Relaxed structures from a DFT study of the Σ13 (431)[-111] symmetric tilt grain boundary in bcc Fe

They can include metastable forms and reference structures, such as a clean host or a free molecule. Learned potentials proposed many of the starting structures, and made any amorphous part.

One form of the boundary (Fe48, net moment 128.6 μB), relaxed in r2SCAN:
{"group": "P2_1/c", "cell": {"a": 2.482, "b": 27.394, "c": 8.479, "beta": 95.6}, "sites": [["Fe", "4e", 0.0195, 0.0728, 0.0588], ["Fe", "4e", 0.0796, 0.6726, 0.793], ["Fe", "4e", 0.1272, 0.2273, 0.1634], ["Fe", "4e", 0.1419, 0.5299, 0.9034], ["Fe", "4e", 0.1573, 0.1111, 0.5183], ["Fe", "4e", 0.2403, 0.6364, 0.2514], ["Fe", "4e", 0.2833, 0.0098, 0.8663], ["Fe", "4e", 0.2976, 0.7307, 0.609], ["Fe", "4e", 0.3308, 0.154, 0.9807], ["Fe", "4e", 0.3952, 0.1928, 0.45], ["Fe", "4e", 0.4067, 0.5912, 0.7113], ["Fe", "4e", 0.4475, 0.0521, 0.3252]]}

One form of the boundary (Fe44, net moment 117.9 μB), relaxed in r2SCAN:
{"group": "P2_1/c", "cell": {"a": 2.482, "b": 25.11, "c": 8.599, "beta": 101.1}, "sites": [["Fe", "4e", 0.0329, 0.5795, 0.0565], ["Fe", "4e", 0.0695, 0.2195, 0.0546], ["Fe", "4e", 0.1079, 0.055, 0.1736], ["Fe", "4e", 0.1929, 0.6005, 0.7891], ["Fe", "4e", 0.2141, 0.1869, 0.786], ["Fe", "4e", 0.2423, 0.7305, 0.1881], ["Fe", "4e", 0.2724, 0.0338, 0.9041], ["Fe", "4e", 0.3254, 0.6233, 0.517], ["Fe", "4e", 0.3986, 0.1735, 0.5225], ["Fe", "4e", 0.4228, 0.0115, 0.6336], ["Fe", "4e", 0.4602, 0.1431, 0.2471]]}

One form of the boundary (Fe46, net moment 123.2 μB), relaxed in r2SCAN:
{"group": "P2_1/c", "cell": {"a": 2.482, "b": 26.225, "c": 8.599, "beta": 101.1}, "sites": [["Fe", "2d", 0.5, 0, 0.5], ["Fe", "4e", 0.0076, 0.7208, 0.3119], ["Fe", "4e", 0.0311, 0.0633, 0.3075], ["Fe", "4e", 0.1104, 0.5868, 0.9226], ["Fe", "4e", 0.1382, 0.1897, 0.9198], ["Fe", "4e", 0.1939, 0.0426, 0.0385], ["Fe", "4e", 0.2662, 0.6072, 0.6548], ["Fe", "4e", 0.3184, 0.7312, 0.0545], ["Fe", "4e", 0.3224, 0.1767, 0.6562], ["Fe", "4e", 0.3483, 0.0222, 0.7686], ["Fe", "4e", 0.3831, 0.1477, 0.3805], ["Fe", "4e", 0.4038, 0.6284, 0.3835]]}

One form of the boundary (Fe46, net moment 123.3 μB), relaxed in r2SCAN:
{"group": "P2_1", "cell": {"a": 2.482, "b": 26.272, "c": 8.479, "beta": 95.6}, "sites": [["Fe", "2a", 0.0104, 0.9145, 0.8444], ["Fe", "2a", 0.0308, 0.564, 0.2733], ["Fe", "2a", 0.0681, 0.8745, 0.3135], ["Fe", "2a", 0.0758, 0.169, 0.0823], ["Fe", "2a", 0.0841, 0.7157, 0.3827], ["Fe", "2a", 0.093, 0.7615, 0.8803], ["Fe", "2a", 0.0974, 0.0222, 0.1914], ["Fe", "2a", 0.1685, 0.296, 0.4775], ["Fe", "2a", 0.179, 0.46, 0.6172], ["Fe", "2a", 0.2205, 0.61, 0.7293], ["Fe", "2a", 0.229, 0.1325, 0.5316], ["Fe", "2a", 0.2574, 0.3445, 0.9673], ["Fe", "2a", 0.2708, 0.9797, 0.6517], ["Fe", "2a", 0.3087, 0.4992, 0.0774], ["Fe", "2a", 0.3161, 0.227, 0.8891], ["Fe", "2a", 0.341, 0.6466, 0.1964], ["Fe", "2a", 0.3512, 0.794, 0.2463], ["Fe", "2a", 0.38, 0.0845, 0.9998], ["Fe", "2a", 0.3884, 0.8328, 0.7539], ["Fe", "2a", 0.4095, 0.3947, 0.4284], ["Fe", "2a", 0.4126, 0.9349, 0.114], ["Fe", "2a", 0.4793, 0.5453, 0.5406], ["Fe", "2a", 0.4937, 0.7064, 0.6564]]}

The cleaved cell (Fe46, net moment 124.4 μB), relaxed in r2SCAN:
46
Lattice="2.4825 0 0 0.8275 8.4387 0 0 0 39.2249" pbc="T T F"
Fe 0.664 6.04 6.98
Fe 1.651 3.782 7.477
Fe 2.473 1.458 7.967
Fe 1.703 7.641 8.551
Fe 2.462 5.359 9.157
Fe 0.822 3.069 9.678
Fe 1.679 0.802 10.223
Fe 0.836 6.971 10.827
Fe 1.651 4.689 11.387
Fe 2.487 2.421 11.928
Fe 0.851 0.154 12.477
Fe 2.487 6.312 13.063
Fe 0.825 4.046 13.633
Fe 1.658 1.772 14.172
Fe 0.853 7.941 14.716
Fe 1.642 5.661 15.336
Fe 2.48 3.405 15.863
Fe 0.785 1.115 16.424
Fe 2.579 7.326 16.929
Fe 0.697 4.998 17.7
Fe 1.594 2.774 18.028
Fe 2.403 0.513 18.845
Fe 1.943 6.782 19.121
Fe 0.288 2.563 20.103
Fe 1.576 4.732 20.38
Fe 0.766 6.994 21.197
Fe 1.524 0.779 21.525
Fe 0.924 3.107 22.296
Fe 2.44 5.334 22.8
Fe 1.653 7.624 23.362
Fe 2.47 1.442 23.889
Fe 1.68 3.722 24.509
Fe 0.831 5.992 25.052
Fe 2.48 8.265 25.592
Fe 0.832 2.092 26.162
Fe 2.506 4.373 26.748
Fe 1.66 6.641 27.297
Fe 2.478 0.47 27.838
Fe 1.664 2.751 28.398
Fe 0.851 5.022 29.002
Fe 2.477 7.289 29.547
Fe 0.807 1.14 30.068
Fe 2.53 3.422 30.674
Fe 1.645 5.677 31.257
Fe 0.823 8.002 31.748
Fe 1.491 1.821 32.245
